Relaxed structures from a DFT study of randomly placed C vacancies in TiC (Fm-3m); 2.9 per 100 lattice sites, or 6% of the C sites

They can include metastable forms, forms that only their symmetry keeps from distorting, and reference structures, such as a clean host or a free molecule. Many lattices were held, and may come from another functional. Learned potentials proposed many of the starting structures, and made any amorphous part.

A periodic cell (98 C and 104 Ti atoms), relaxed in PBEsol with the lattice free:
202
Lattice="6.4473 -8.5959 6.4505 -10.7485 -6.4497 -0.0006 4.2988 -6.4496 -10.7547" pbc="T T T"
Ti -2.159 -10.736 -8.711
C -4.296 -15.048 -8.604
Ti -4.291 -12.903 -8.586
C -2.15 -12.888 -8.59
Ti -0.012 -12.878 -8.61
C -0.012 -10.751 -8.59
C -4.29 -10.737 -8.607
Ti 2.16 -10.749 -8.613
C -2.164 -8.613 -8.606
Ti 0.007 -8.6 -8.587
C 2.15 -8.597 -8.603
Ti 4.3 -8.599 -8.607
Ti 2.153 -6.461 -8.618
C 4.298 -6.45 -8.607
Ti 0.017 -15.071 -6.555
Ti 2.152 -4.299 -6.553
Ti -4.323 -15.063 -6.461
C -4.286 -12.881 -6.454
Ti 2.152 -12.907 -6.463
C 4.3 -12.897 -6.454
Ti -4.382 -10.764 -6.454
Ti 4.309 -10.753 -6.459
Ti 0.099 -10.732 -6.468
C 6.45 -10.748 -6.454
C -4.284 -8.597 -6.466
C -0.014 -8.61 -6.455
Ti 2.165 -8.603 -6.465
C 4.304 -8.597 -6.453
Ti 4.284 -6.45 -6.459
Ti -2.159 -17.192 -6.446
C 0.015 -17.18 -6.42
C 2.131 -15.061 -6.421
C -2.135 -15.036 -6.439
Ti -2.139 -13.003 -6.45
C -0.013 -12.895 -6.436
Ti 6.443 -12.897 -6.441
C -6.44 -10.746 -6.448
C 2.133 -10.746 -6.449
Ti -2.125 -8.512 -6.439
Ti 0.025 -6.437 -6.447
C 2.149 -6.435 -6.437
Ti 2.139 -19.447 -4.317
C 0.003 -19.322 -4.306
Ti -0.092 -17.285 -4.306
C -2.129 -17.195 -4.306
Ti 4.404 -17.186 -4.318
C 6.434 -17.198 -4.306
Ti -2.258 -15.055 -4.292
C 4.273 -15.052 -4.301
C -4.291 -15.047 -4.307
Ti 2.245 -14.979 -4.314
Ti 6.467 -15.039 -4.298
C 8.598 -15.046 -4.306
Ti -4.289 -12.89 -4.326
C -2.141 -12.897 -4.314
C 2.144 -12.923 -4.294
Ti 4.32 -12.88 -4.322
C 6.446 -12.898 -4.304
Ti 8.579 -12.918 -4.309
Ti -0.025 -12.784 -4.331
C -0.018 -10.761 -4.322
Ti 6.427 -10.751 -4.299
Ti -6.37 -10.734 -4.303
C -4.309 -10.745 -4.317
Ti 2.17 -10.728 -4.303
C 4.293 -10.746 -4.301
C -6.463 -8.615 -4.304
Ti -4.284 -8.606 -4.29
C -2.15 -8.611 -4.318
Ti -0.016 -8.603 -4.305
C 2.148 -8.586 -4.305
Ti 4.296 -8.614 -4.316
Ti 2.135 -6.546 -4.32
C -4.301 -6.434 -4.317
Ti -2.168 -6.437 -4.296
C 0.016 -6.434 -4.3
C 4.279 -6.43 -4.289
Ti -0.082 -4.299 -4.29
Ti -2.159 -10.734 -4.198
Ti 2.134 -12.9 -2.251
Ti 4.289 -6.438 -2.262
Ti 0.001 -19.35 -2.173
Ti -2.157 -17.178 -2.161
C 0.016 -17.182 -2.197
C -2.137 -15.046 -2.171
C 2.132 -15.046 -2.176
Ti 4.299 -15.033 -2.151
C 6.449 -15.047 -2.155
Ti -2.143 -12.917 -2.169
C 0.01 -12.911 -2.152
Ti 6.451 -12.894 -2.173
C -6.461 -10.759 -2.151
Ti 4.291 -10.766 -2.15
C -2.152 -10.745 -2.167
C 6.448 -10.748 -2.155
C -8.598 -8.61 -2.166
Ti -6.456 -8.594 -2.172
C -4.3 -8.592 -2.151
C -0.004 -8.599 -2.152
C -2.15 -6.449 -2.152
Ti -0.009 -6.441 -2.17
C 0.008 -4.3 -2.164
Ti 0.01 -2.161 -2.162
Ti 2.15 -17.205 -2.061
Ti -4.327 -15.039 -2.135
Ti 0.015 -15.047 -2.052
C -4.314 -12.896 -2.137
C 4.286 -12.896 -2.131
C 8.596 -12.898 -2.138
Ti -4.306 -10.759 -2.124
C 2.143 -10.759 -2.143
Ti 0.014 -10.741 -2.124
Ti -2.152 -8.588 -2.139
Ti 2.153 -8.591 -2.143
C 4.299 -8.581 -2.138
Ti -4.303 -6.461 -2.138
C -6.45 -6.449 -2.148
C 2.162 -6.438 -2.148
Ti -2.15 -4.302 -2.128
Ti 2.159 -4.31 -2.043
C -2.149 -17.207 0.007
Ti -0.034 -17.21 0.027
Ti -2.16 -15.05 0.002
Ti 2.149 -15.122 0.023
C 4.285 -15.05 -0.003
C -4.312 -15.033 -0.005
C 0.014 -15.031 -0.018
Ti -4.218 -12.9 -0.008
C -2.152 -12.897 -0.001
Ti -0.089 -12.885 0.01
Ti 4.377 -12.898 -0.015
C 6.438 -12.895 0.008
C -4.313 -10.757 -0.002
C 0.01 -10.761 -0.003
Ti 6.471 -10.756 0.008
Ti -6.442 -10.653 0.01
Ti -2.154 -10.732 0.001
Ti 2.141 -10.665 0.003
C 4.283 -10.738 0
Ti 4.305 -8.681 0.002
Ti -8.609 -8.59 0.01
C -6.45 -8.612 0.005
Ti -4.294 -8.587 -0.01
C -2.152 -8.599 0.001
Ti -0.02 -8.59 -0.002
C 2.157 -8.606 -0.002
Ti -6.442 -6.462 -0.015
Ti 2.048 -6.455 0.014
C -8.599 -6.438 -0.004
C -4.303 -6.445 0
Ti -2.159 -6.444 0.001
C 0.017 -6.45 0.001
C -6.467 -4.283 0.013
Ti -4.279 -4.308 -0.002
C -2.149 -4.3 0
Ti -0.015 -4.292 0.014
C 2.164 -4.314 -0.014
Ti -2.138 -2.157 0
C 0.006 -2.153 0.001
Ti -0.005 -0.026 -0.002
C -2.151 -15.059 2.147
Ti -4.322 -15.029 2.142
C -4.313 -12.896 2.139
C 0.008 -12.897 2.135
C 4.305 -12.894 2.136
C -6.448 -10.759 2.139
Ti -4.316 -10.762 2.12
C 2.147 -10.763 2.137
C 6.464 -10.763 2.149
Ti 0.011 -10.748 2.133
Ti -6.458 -8.595 2.137
Ti -2.144 -8.59 2.124
C 4.301 -8.586 2.134
C 2.162 -6.452 2.134
C -0.001 -4.3 2.15
Ti -2.154 -17.096 2.152
Ti 0.013 -15.023 2.151
Ti -2.154 -12.895 2.154
Ti 4.28 -10.755 2.15
C -2.151 -10.748 2.162
C -4.3 -8.597 2.167
C -0.005 -8.599 2.153
Ti 2.154 -8.578 2.154
C -2.148 -6.451 2.153
Ti -0.018 -6.45 2.161
Ti 4.297 -6.444 2.25
Ti 2.156 -4.306 2.155
Ti 2.14 -12.893 2.25
Ti -2.155 -10.744 4.203
C -4.301 -15.047 4.299
Ti -2.152 -15.048 4.298
Ti -4.289 -12.907 4.304
C -2.153 -12.889 4.309
Ti -0.018 -12.886 4.31
C 2.148 -12.896 4.286
C -0.014 -10.747 4.317
Ti 2.167 -10.735 4.303
C 4.296 -10.744 4.298
Ti 0.014 -8.607 4.289
C 2.15 -8.6 4.298
Ti 4.304 -8.61 4.311
C 4.296 -6.45 4.284

A periodic cell (98 C and 104 Ti atoms), relaxed in PBEsol with the lattice free:
202
Lattice="-10.7502 0.0004 -6.4543 -4.2973 8.5972 8.6006 4.2952 8.5935 -8.598" pbc="T T T"
C -6.448 8.602 -12.899
Ti -4.393 8.596 -12.884
Ti -6.476 8.603 -10.77
C -4.284 8.592 -10.773
C -0.017 8.592 -10.767
Ti -4.28 10.739 -10.76
C -8.588 4.297 -10.738
Ti -8.597 6.426 -10.731
C -6.454 6.433 -10.741
Ti -4.299 6.437 -10.742
Ti -8.615 10.735 -10.68
C -6.468 10.742 -10.744
Ti -2.159 8.594 -10.644
Ti -6.429 10.736 -8.695
Ti -8.707 4.302 -8.597
C -8.589 6.433 -8.606
C -4.321 6.429 -8.602
Ti -6.45 6.526 -8.617
Ti -2.139 6.458 -8.573
Ti -8.608 8.596 -8.578
C -6.45 8.587 -8.598
Ti -4.31 8.611 -8.577
C -2.158 8.593 -8.614
Ti 0.015 8.604 -8.578
C 2.143 8.607 -8.586
C -4.322 10.743 -8.591
C -8.59 10.756 -8.608
Ti -2.146 10.755 -8.6
Ti -8.608 12.802 -8.599
C -6.468 12.904 -8.583
Ti -6.464 12.992 -6.556
Ti -8.573 2.161 -6.454
C -6.453 2.152 -6.45
C -8.581 4.3 -6.472
C -4.318 4.301 -6.465
Ti -8.602 6.423 -6.462
Ti -4.302 6.424 -6.459
C -2.151 6.448 -6.452
C -6.454 6.457 -6.458
C 2.149 6.46 -6.454
C -8.581 8.615 -6.457
C -4.317 8.611 -6.452
C 0.007 8.608 -6.451
C -10.735 10.743 -6.45
C -2.152 10.742 -6.45
Ti -2.141 12.913 -6.456
C -10.735 15.037 -6.464
C -6.466 15.029 -6.459
Ti -6.454 4.298 -6.366
Ti -2.144 4.288 -6.435
Ti -0.014 6.43 -6.445
Ti -6.456 8.507 -6.44
Ti 2.139 8.494 -6.448
Ti -2.155 8.58 -6.434
Ti -8.698 10.739 -6.43
Ti -0.089 10.746 -6.447
Ti -4.221 10.754 -6.442
C -8.562 12.887 -6.45
C -4.338 12.874 -6.432
Ti -8.596 15.06 -6.335
C -8.607 2.137 -4.306
C -4.318 2.134 -4.299
Ti -10.668 2.164 -4.32
Ti -6.442 2.226 -4.299
C -10.758 4.283 -4.307
Ti -8.61 4.321 -4.285
C -6.45 4.283 -4.313
Ti -4.284 4.31 -4.286
C -2.156 4.293 -4.3
Ti -0.013 4.301 -4.308
C -8.604 6.446 -4.3
Ti -6.443 6.444 -4.287
C -4.304 6.444 -4.298
C -0.005 6.444 -4.3
Ti -10.732 6.461 -4.326
Ti -2.15 6.451 -4.301
C -10.748 8.6 -4.301
Ti -8.604 8.59 -4.304
C -6.451 8.616 -4.301
Ti -4.298 8.588 -4.304
C -2.158 8.596 -4.301
Ti 0.007 8.597 -4.303
C 2.146 8.612 -4.318
Ti -10.777 10.725 -4.307
Ti -2.139 10.733 -4.282
C 0.005 10.744 -4.309
C -8.567 10.766 -4.322
C -4.338 10.76 -4.316
C -10.741 12.893 -4.287
Ti -8.682 12.868 -4.303
Ti -4.206 12.881 -4.309
C -2.172 12.893 -4.298
Ti 0.021 12.891 -4.3
Ti -10.772 15.036 -4.306
C -8.579 15.045 -4.316
C -4.328 15.043 -4.303
Ti -6.437 15.054 -4.274
Ti -6.45 10.659 -4.208
C -6.449 2.133 -2.163
Ti -4.319 2.142 -2.172
Ti -0.015 2.153 -2.166
Ti -10.77 4.307 -2.173
C -8.596 4.298 -2.157
C -4.298 4.297 -2.154
Ti -2.166 4.31 -2.163
C 0.014 4.296 -2.152
Ti -8.584 6.447 -2.164
C -6.449 6.447 -2.152
Ti -0.017 6.457 -2.152
Ti -10.753 8.586 -2.167
Ti -2.158 8.597 -2.153
Ti -12.891 10.766 -2.154
C -6.448 10.751 -2.178
Ti -10.756 12.893 -2.239
C -8.596 12.894 -2.152
C -4.315 12.892 -2.163
C -6.448 15.037 -2.171
Ti -4.322 15.041 -2.158
C -2.146 2.146 -2.133
Ti -6.45 4.306 -2.135
C -10.766 6.449 -2.138
Ti -4.298 6.446 -2.15
C -2.147 6.442 -2.146
C -12.9 8.583 -2.139
C -8.597 8.599 -2.149
Ti -6.448 8.578 -2.133
C -4.298 8.593 -2.147
C 0.001 8.593 -2.148
Ti -4.301 10.747 -2.142
C -2.147 10.744 -2.15
Ti -0.033 10.732 -2.145
C -10.749 10.76 -2.141
Ti -8.61 10.757 -2.134
Ti -6.443 12.891 -2.058
Ti -2.154 12.879 -2.145
C 0.013 12.907 -2.145
C -2.132 15.044 -2.148
Ti -0.098 15.041 -2.148
Ti -2.151 2.146 -0.103
Ti -0.009 0.007 -0.011
C -4.29 2.148 0.014
C -0.018 2.148 0.016
Ti -8.582 4.284 -0.009
C -6.456 4.297 -0.001
Ti -4.291 4.289 0.005
C -2.149 4.284 0.014
Ti -0.026 4.287 0.017
Ti -6.437 6.442 0.002
C -4.301 6.449 0.001
Ti -10.641 6.458 -0.037
C -8.614 6.452 -0.006
Ti -2.152 6.457 -0.017
C -0.001 6.451 0.002
C -10.758 8.607 0.008
Ti -8.567 8.598 -0.015
C -6.455 8.602 0.003
Ti -4.294 8.594 -0.004
C -2.15 8.594 0.004
Ti -0.016 8.582 -0.001
Ti -12.922 8.684 -0.013
C -12.894 10.738 -0.003
Ti -10.738 10.681 -0.012
Ti -6.432 10.726 0.025
C -4.303 10.745 -0.001
Ti -2.159 10.745 0.003
C -8.617 10.758 -0.002
Ti -8.511 12.895 0.01
C -6.462 12.892 -0.008
Ti -4.285 12.893 0.009
C -2.151 12.894 0.003
Ti -0.012 12.913 -0.023
C -4.303 15.038 0.002
Ti -2.167 15.031 -0.001
Ti -10.759 8.594 2.049
C -4.289 4.284 2.148
Ti -2.156 4.386 2.142
C -6.445 6.446 2.149
Ti -4.316 6.462 2.134
C -12.876 8.582 2.149
Ti -6.436 8.6 2.142
Ti -2.153 8.613 2.139
Ti -8.613 10.745 2.149
C -6.448 10.747 2.15
Ti -2.163 12.882 2.138
C -2.15 6.435 2.164
Ti -8.594 6.464 2.168
C -8.615 8.595 2.167
C -4.3 8.595 2.151
Ti -4.299 10.744 2.153
C -2.149 10.744 2.151
C -4.301 12.894 2.153
Ti -2.145 6.458 4.211
C -2.149 4.296 4.296
Ti -6.432 6.443 4.288
C -4.29 6.449 4.312
Ti -8.499 8.602 4.296
C -6.467 8.6 4.302
Ti -4.281 8.592 4.304
C -4.305 10.746 4.301
Ti -6.435 10.755 4.287
Ti -6.455 8.592 6.444
C -4.283 8.586 6.452

A periodic cell (98 C and 104 Ti atoms), relaxed in PBEsol with the lattice free:
202
Lattice="-0.0011 -8.5992 8.6002 -4.303 8.5972 8.5988 -12.8983 -2.1476 -2.1461" pbc="T T T"
Ti -12.886 -2.159 -2.124
Ti -10.752 -2.153 0
C -12.895 -2.146 0.003
C -8.596 -2.148 0.004
Ti -12.885 -0.012 0.002
Ti -8.611 -0.014 0.005
Ti -4.302 -0.015 -0.004
Ti -4.301 -2.153 2.055
Ti -12.875 -2.137 2.145
Ti -8.612 -2.149 2.14
Ti -10.735 0 2.15
C -8.601 0.001 2.15
C -12.913 -4.31 2.168
Ti -10.74 -4.306 2.156
C -8.599 -4.299 2.153
C -6.435 -2.15 2.168
C -10.749 -2.148 2.153
C -2.167 -2.149 2.166
C -12.916 0.001 2.154
Ti -6.438 -0.02 2.174
C -4.299 -0.001 2.168
Ti -2.164 -0.001 2.175
Ti -12.886 2.157 2.167
C -2.168 2.152 2.169
Ti -10.657 -6.452 4.302
C -8.614 -6.446 4.301
Ti -4.311 -4.386 4.272
C -10.758 -4.309 4.303
Ti -8.611 -4.297 4.289
C -6.439 -4.288 4.316
C -2.145 -4.306 4.317
Ti -12.887 -4.195 4.312
C -12.896 -2.164 4.303
C -8.586 -2.151 4.299
Ti -2.04 -2.153 4.311
Ti -10.753 -2.137 4.302
Ti -6.551 -2.141 4.285
Ti -12.889 0.014 4.315
C -10.751 0 4.301
Ti -8.622 0.003 4.301
C -6.435 -0.002 4.299
Ti -4.299 0.005 4.302
C -2.173 0.001 4.3
Ti -15.057 2.144 4.3
C -12.9 2.149 4.303
C -8.589 2.15 4.304
Ti -6.558 2.129 4.323
Ti -10.764 2.153 4.303
Ti -2.05 2.152 4.3
Ti -12.904 4.294 4.308
Ti -8.627 4.303 4.305
C -2.166 4.287 4.298
Ti -6.45 -4.293 6.344
C -12.906 -8.582 6.446
Ti -10.754 -8.589 6.441
Ti -4.312 -6.467 6.447
C -10.764 -6.448 6.44
C -2.135 -6.449 6.439
C -12.906 -4.315 6.436
Ti -10.763 -4.307 6.44
C -4.292 -4.28 6.443
Ti -2.247 -4.272 6.441
C -2.155 -2.164 6.432
C -12.904 -0.002 6.446
Ti -6.439 0.018 6.418
C -4.3 -0.005 6.429
Ti -2.175 0.015 6.434
C -6.435 2.148 6.434
C -2.168 2.147 6.432
Ti -12.9 2.152 6.449
Ti -15.045 4.299 6.45
C -4.301 4.285 6.439
C -8.598 -8.598 6.451
Ti -12.893 -6.449 6.548
Ti -8.584 -6.436 6.469
C -6.449 -6.434 6.467
C -8.586 -4.298 6.466
Ti -8.618 -2.158 6.459
C -6.438 -2.157 6.466
Ti -12.899 -2.13 6.456
C -10.75 -2.15 6.456
Ti -4.316 -2.147 6.546
Ti -15.04 0.001 6.467
Ti -10.748 0 6.456
C -8.606 0.001 6.454
C -15.052 2.149 6.453
C -10.753 2.15 6.452
Ti -8.621 2.148 6.461
Ti -4.304 2.156 6.548
C -12.901 4.298 6.451
Ti -10.755 4.298 6.452
C -8.602 4.3 6.454
Ti -6.444 4.276 6.469
Ti -12.906 6.449 6.452
Ti -4.296 6.451 6.46
Ti -6.467 -2.053 8.528
C -10.749 -8.592 8.603
C -6.45 -8.584 8.595
C -2.155 -8.595 8.584
Ti -6.459 -6.556 8.587
Ti -10.755 -6.459 8.612
C -12.897 -6.447 8.586
C -8.584 -6.435 8.605
C -4.32 -6.431 8.615
Ti -2.119 -6.438 8.592
Ti -12.901 -4.291 8.619
C -10.735 -4.298 8.604
Ti -8.695 -4.292 8.613
Ti -4.216 -4.294 8.617
C -2.161 -4.302 8.588
C -12.901 -2.155 8.6
C -8.565 -2.165 8.614
C -4.339 -2.169 8.599
Ti -15.024 -2.141 8.592
Ti -10.779 -2.143 8.593
Ti -2.114 -2.146 8.598
C -15.052 -0.003 8.599
Ti -12.904 0.01 8.605
C -10.749 -0.003 8.604
Ti -8.618 0.007 8.591
C -6.454 -0.01 8.614
Ti -4.284 0.006 8.609
C -2.157 -0.004 8.603
C -12.903 2.148 8.603
Ti -15.038 2.152 8.586
Ti -10.754 2.152 8.601
C -8.601 2.151 8.6
Ti -6.464 2.177 8.601
C -4.302 2.15 8.584
Ti -17.187 4.309 8.583
C -15.051 4.299 8.6
Ti -12.902 4.298 8.599
C -10.752 4.299 8.601
Ti -8.607 4.289 8.582
C -6.452 4.302 8.604
Ti -4.301 4.307 8.602
Ti -10.764 6.436 8.587
C -8.605 6.449 8.617
Ti -6.44 6.44 8.61
C -4.307 6.449 8.601
Ti -4.297 -6.455 10.646
Ti -17.173 2.151 10.649
Ti -8.614 -6.454 10.737
C -8.565 -4.281 10.736
C -4.334 -4.297 10.747
Ti -4.21 -2.145 10.743
Ti -10.776 0.004 10.738
Ti -6.451 0.095 10.664
Ti -8.607 2.141 10.75
Ti -12.886 2.155 10.741
Ti -10.75 4.306 10.738
Ti -6.469 4.327 10.737
C -10.75 -6.447 10.753
C -6.433 -6.428 10.769
Ti -6.441 -4.405 10.849
Ti -15.021 -4.296 10.761
C -12.901 -4.303 10.75
Ti -10.771 -4.305 10.761
Ti -2.145 -4.318 10.782
C -15.067 -2.151 10.753
Ti -8.692 -2.15 10.752
C -2.165 -2.151 10.751
Ti -12.899 -2.143 10.758
C -10.737 -2.149 10.753
Ti -15.044 0.014 10.761
C -12.899 -0.002 10.751
C -8.562 -0.015 10.774
C -4.341 -0.02 10.768
C -15.066 2.146 10.764
C -10.752 2.145 10.752
C -6.45 2.123 10.75
Ti -4.3 2.147 10.752
C -8.598 4.311 10.769
C -4.299 4.298 10.765
C -15.054 -4.297 12.901
C -10.749 -4.297 12.899
C -6.443 -4.296 12.89
Ti -4.291 -4.214 12.909
Ti -15.032 -2.164 12.911
Ti -10.777 -2.164 12.906
C -4.334 -2.158 12.886
C -12.903 -2.148 12.9
C -8.568 -2.139 12.89
C -15.062 0.014 12.902
Ti -12.902 -0.008 12.906
C -10.738 0.001 12.904
Ti -8.696 -0.014 12.894
Ti -4.204 -0.019 12.88
Ti -10.762 2.135 12.884
C -8.595 2.158 12.896
Ti -6.431 2.244 12.917
C -4.317 2.152 12.91
Ti -6.464 -2.218 12.999
Ti -8.61 -2.152 15.047
C -15.056 -2.149 15.047
C -6.454 -2.146 15.031
C -8.584 0.004 15.037
C -4.321 0.013 15.03
Ti -4.31 2.039 15.034
C -10.753 -2.149 15.051
Ti -10.772 -0.018 15.05
Ti -6.466 -0.011 15.158
